Relaxed surfaces of Sc2RuAlFe2 (Cmcm)

Miller indices refer to the conventional cell with roughly a = 5.1 Å, b = 8.8 Å, c = 8.5 Å. A slab's termination, or an adsorbate's site, needn't be the most stable one. Unless it was free, the lattice is the bulk crystal's, which may come from another functional.

A (010) slab (8 Al, 16 Fe, 8 Ru and 16 Sc atoms, net moment 0.8 μB), relaxed in r2SCAN:
48
Lattice="5.0663 0 0 0 8.3378 0 0 0 31.4885" pbc="T T F"
Al 0 6.253 7.455
Sc 2.533 4.583 7.607
Sc 2.533 7.924 7.607
Fe 1.338 2.084 8.455
Fe 3.729 2.084 8.455
Ru 0 4.178 9.017
Ru 0 8.328 9.017
Fe 1.343 6.253 9.674
Fe 3.723 6.253 9.674
Sc 2.533 0.524 10.504
Sc 2.533 3.644 10.504
Al 0 2.084 10.614
Al 2.533 6.253 11.936
Sc 0 4.693 12.015
Sc 0 7.813 12.015
Fe 1.213 2.084 12.833
Fe 3.853 2.084 12.833
Ru 2.533 0.006 13.5
Ru 2.533 4.163 13.5
Fe 1.219 6.253 14.178
Fe 3.848 6.253 14.178
Sc 0 0.506 14.973
Sc 0 3.663 14.973
Al 2.533 2.084 15.077
Al 0 6.253 16.412
Sc 2.533 4.675 16.515
Sc 2.533 7.832 16.515
Fe 1.314 2.084 17.311
Fe 3.752 2.084 17.311
Ru 0 4.175 17.989
Ru 0 8.332 17.989
Fe 1.32 6.253 18.656
Fe 3.746 6.253 18.656
Sc 2.533 0.524 19.473
Sc 2.533 3.645 19.473
Al 0 2.084 19.553
Al 2.533 6.253 20.875
Sc 0 4.693 20.984
Sc 0 7.813 20.984
Fe 1.19 2.084 21.815
Fe 3.876 2.084 21.815
Ru 2.533 0.009 22.472
Ru 2.533 4.159 22.472
Fe 1.195 6.253 23.033
Fe 3.871 6.253 23.033
Sc 0 0.414 23.881
Sc 0 3.755 23.881
Al 2.533 2.084 24.034

A (110) slab (12 Al, 24 Fe, 12 Ru and 24 Sc atoms), relaxed in r2SCAN:
72
Lattice="8.3378 0 0 0 10.3077 0 0 0 26.6918" pbc="T T F"
Sc 0.476 2.686 7.503
Sc 3.693 2.686 7.503
Sc 0.476 7.84 7.503
Sc 3.693 7.84 7.503
Fe 2.084 0.073 7.585
Fe 2.084 5.226 7.585
Al 6.253 4.024 8.128
Al 6.253 9.178 8.128
Fe 6.253 1.508 8.367
Fe 6.253 6.662 8.367
Ru 4.176 0.189 8.89
Ru 8.331 0.189 8.89
Ru 4.176 5.343 8.89
Ru 8.331 5.343 8.89
Al 2.084 1.521 9.687
Fe 2.084 4.024 9.716
Al 2.084 6.674 9.687
Fe 2.084 9.178 9.716
Fe 6.253 0.177 10.433
Sc 4.692 2.819 10.395
Sc 7.815 2.819 10.395
Fe 6.253 5.331 10.433
Sc 4.692 7.972 10.395
Sc 7.815 7.972 10.395
Sc 0.504 0.207 11.845
Sc 3.664 0.207 11.845
Sc 0.504 5.361 11.845
Sc 3.664 5.361 11.845
Fe 2.084 2.851 11.871
Fe 2.084 8.005 11.871
Al 6.253 1.489 12.589
Fe 6.253 4.091 12.553
Al 6.253 6.642 12.589
Fe 6.253 9.244 12.553
Ru 0 2.837 13.346
Ru 4.169 2.837 13.346
Ru 0 7.991 13.346
Ru 4.169 7.991 13.346
Fe 2.084 1.584 14.139
Al 2.084 4.186 14.103
Fe 2.084 6.738 14.139
Al 2.084 9.34 14.103
Sc 4.673 0.313 14.847
Sc 7.833 0.313 14.847
Fe 6.253 2.824 14.821
Sc 4.673 5.467 14.847
Sc 7.833 5.467 14.847
Fe 6.253 7.977 14.821
Fe 2.084 0.343 16.259
Sc 0.523 2.856 16.297
Sc 3.646 2.856 16.297
Fe 2.084 5.497 16.259
Sc 0.523 8.01 16.297
Sc 3.646 8.01 16.297
Fe 6.253 1.651 16.976
Al 6.253 4.154 17.005
Fe 6.253 6.805 16.976
Al 6.253 9.308 17.005
Ru 0.007 0.332 17.802
Ru 4.162 0.332 17.802
Ru 0.007 5.485 17.802
Ru 4.162 5.485 17.802
Fe 2.084 4.167 18.325
Fe 2.084 9.32 18.325
Al 2.084 1.65 18.564
Al 2.084 6.804 18.564
Fe 6.253 0.448 19.107
Fe 6.253 5.602 19.107
Sc 4.645 2.988 19.189
Sc 7.862 2.988 19.189
Sc 4.645 8.142 19.189
Sc 7.862 8.142 19.189

A (021) slab (12 Al, 24 Fe, 12 Ru and 24 Sc atoms, net moment 2 μB), relaxed in r2SCAN:
72
Lattice="5.0663 0 0 0 18.9382 0 0 0 28.8601" pbc="T T F"
Sc 0 6.838 7.717
Al 2.533 8.365 8.198
Ru 2.533 5.794 8.761
Al 2.533 3.322 8.898
Sc 2.533 0.307 9.085
Sc 0 9.793 9.098
Sc 0 4.552 9.668
Fe 1.308 16.935 10.141
Fe 3.758 16.935 10.141
Fe 1.192 7.343 10.174
Fe 3.874 7.343 10.174
Ru 2.533 9.48 10.523
Ru 0 18.926 10.535
Fe 1.335 2.161 10.865
Fe 3.732 2.161 10.865
Fe 1.199 11.567 11
Fe 3.867 11.567 11
Sc 0 14.201 11.221
Sc 2.533 4.861 11.417
Al 2.533 15.666 11.952
Al 0 6.261 12.136
Sc 0 9.225 12.109
Sc 2.533 18.7 12.071
Ru 0 3.679 12.451
Ru 2.533 13.122 12.46
Al 0 1.115 12.848
Sc 0 17.022 12.798
Al 2.533 10.533 12.919
Sc 2.533 7.591 12.969
Sc 2.533 2.535 13.492
Sc 0 11.987 13.502
Fe 1.208 14.65 13.953
Fe 3.858 14.65 13.953
Fe 1.316 5.18 14.073
Fe 3.751 5.18 14.073
Ru 2.533 16.786 14.366
Ru 0 7.366 14.494
Fe 1.218 0.034 14.787
Fe 3.849 0.034 14.787
Fe 1.325 9.502 14.907
Fe 3.741 9.502 14.907
Sc 0 2.679 15.368
Sc 2.533 12.165 15.358
Al 0 13.619 15.941
Sc 0 16.562 15.891
Al 2.533 4.099 16.012
Sc 2.533 7.13 16.062
Ru 2.533 1.535 16.41
Ru 0 11.031 16.4
Al 2.533 17.891 16.724
Sc 0 5.453 16.789
Sc 2.533 14.928 16.751
Al 0 8.486 16.908
Sc 0 0.354 17.443
Sc 2.533 9.952 17.64
Fe 1.334 12.586 17.86
Fe 3.732 12.586 17.86
Fe 1.198 3.053 17.995
Fe 3.868 3.053 17.995
Ru 2.533 5.227 18.326
Ru 0 14.673 18.337
Fe 1.225 7.218 18.719
Fe 3.841 7.218 18.719
Fe 1.341 16.809 18.686
Fe 3.726 16.809 18.686
Sc 2.533 0.663 19.193
Sc 0 4.907 19.776
Sc 2.533 14.359 19.762
Al 0 1.892 19.962
Ru 0 18.359 20.099
Al 0 15.788 20.662
Sc 2.533 17.315 21.143

A (011) slab (8 Al, 16 Fe, 8 Ru and 16 Sc atoms, net moment 1.3 μB), relaxed in r2SCAN:
48
Lattice="5.0663 0 0 0 12.2515 0 0 0 26.8117" pbc="T T F"
Sc 0 9.628 7.614
Fe 1.227 7.086 7.928
Fe 3.839 7.086 7.928
Sc 2.533 4.179 8.239
Al 0 0.318 8.352
Ru 2.533 8.884 8.897
Ru 0 2.713 8.992
Al 0 5.347 9.274
Sc 2.533 1.309 9.426
Fe 1.202 10.865 9.869
Fe 3.864 10.865 9.869
Sc 0 8.205 10.28
Sc 2.533 6.388 10.488
Fe 1.321 3.75 10.808
Fe 3.745 3.75 10.808
Sc 0 1.012 11.211
Al 2.533 9.25 11.445
Ru 2.533 11.811 11.839
Ru 0 5.654 11.892
Al 2.533 2.112 12.336
Sc 0 10.394 12.484
Fe 1.313 7.605 12.957
Fe 3.754 7.605 12.957
Sc 2.533 4.94 13.234
Sc 0 3.12 13.578
Fe 1.221 0.455 13.855
Fe 3.846 0.455 13.855
Sc 2.533 9.917 14.328
Al 0 5.948 14.475
Ru 2.533 2.406 14.92
Ru 0 8.501 14.973
Al 0 11.062 15.367
Sc 2.533 7.048 15.601
Fe 1.212 4.31 16.004
Fe 3.854 4.31 16.004
Sc 0 1.672 16.323
Sc 2.533 12.106 16.531
Fe 1.331 9.447 16.942
Fe 3.736 9.447 16.942
Sc 0 6.751 17.386
Al 2.533 2.713 17.537
Ru 2.533 5.347 17.82
Ru 0 11.427 17.915
Al 2.533 7.742 18.46
Sc 0 3.881 18.573
Fe 1.306 0.974 18.884
Fe 3.76 0.974 18.884
Sc 2.533 10.683 19.197
